Relaxed surfaces of CdCoS2 (Pna21)

Miller indices refer to the conventional cell with roughly a = 6.7 Å, b = 7.9 Å, c = 6.4 Å. A slab's termination, or an adsorbate's site, needn't be the most stable one. Unless it was free, the lattice is the bulk crystal's, which may come from another functional.

A (100) slab with H2O added as an adsorbate (Cd8Co8H2OS16), relaxed in r2SCAN+rVV10 with the first 16 atoms held:
35
Lattice="6.4188 0 0 0 7.8598 0 0 0 25.8175" pbc="T T F"
S 5.811 5.036 5.791
S 5.543 0.807 5.976
Cd 3.497 4.934 6.498
Co 3.477 0.934 6.603
Co 6.34 6.854 7.047
S 2.217 7.004 7.047
Cd 6.324 2.94 7.069
S 2.469 2.799 7.335
S 5.687 6.753 9.247
Cd 3.148 6.927 9.443
Co 3.151 2.957 9.506
S 5.425 3.106 9.486
S 2.206 4.795 10.435
Co 6.348 4.936 10.449
Cd 6.345 0.988 10.522
S 2.466 1.152 10.704
S 5.684 5.067 12.621
Cd 3.147 4.914 12.788
S 5.411 0.857 12.878
Co 3.138 1.006 12.868
Co 6.352 6.884 13.817
S 2.208 7.03 13.816
Cd 6.361 2.972 13.891
S 2.48 2.826 14.069
S 5.663 6.732 15.983
Cd 3.09 6.848 16.21
Co 3.119 2.938 16.265
S 5.419 3.065 16.27
Co 0.247 4.86 16.692
Cd 0.142 0.961 17.109
S 2.306 4.736 17.358
S 2.567 1.096 17.497
H 4.348 0.889 18.782
O 5.288 0.836 19.073
H 5.413 1.599 19.649

A (100) slab with H2O added as an adsorbate (Cd8Co8H2OS16), relaxed in HSE06+D4 with the first 16 atoms held:
35
Lattice="6.4188 0 0 0 7.8598 0 0 0 25.8175" pbc="T T F"
S 5.811 5.036 5.791
S 5.543 0.807 5.976
Cd 3.497 4.934 6.498
Co 3.477 0.934 6.603
Co 6.34 6.854 7.047
S 2.217 7.004 7.047
Cd 6.324 2.94 7.069
S 2.469 2.799 7.335
S 5.687 6.753 9.247
Cd 3.148 6.927 9.443
Co 3.151 2.957 9.506
S 5.425 3.106 9.486
S 2.206 4.795 10.435
Co 6.348 4.936 10.449
Cd 6.345 0.988 10.522
S 2.466 1.152 10.704
S 5.665 5.054 12.659
Cd 3.143 4.92 12.782
S 5.447 0.89 12.875
Co 3.14 1.017 12.903
Cd 6.368 2.982 13.907
Co 6.363 6.892 13.862
S 2.249 6.999 13.88
S 2.463 2.874 14.094
S 5.655 6.801 16.063
Co 3.111 2.986 16.33
S 5.456 3.066 16.278
Cd 3.095 6.871 16.279
Co 0.165 4.917 16.919
Cd 0.146 1 17.197
S 2.313 4.808 17.471
S 2.561 1.109 17.559
H 4.327 0.948 18.858
O 5.258 0.847 19.155
H 5.403 1.553 19.788
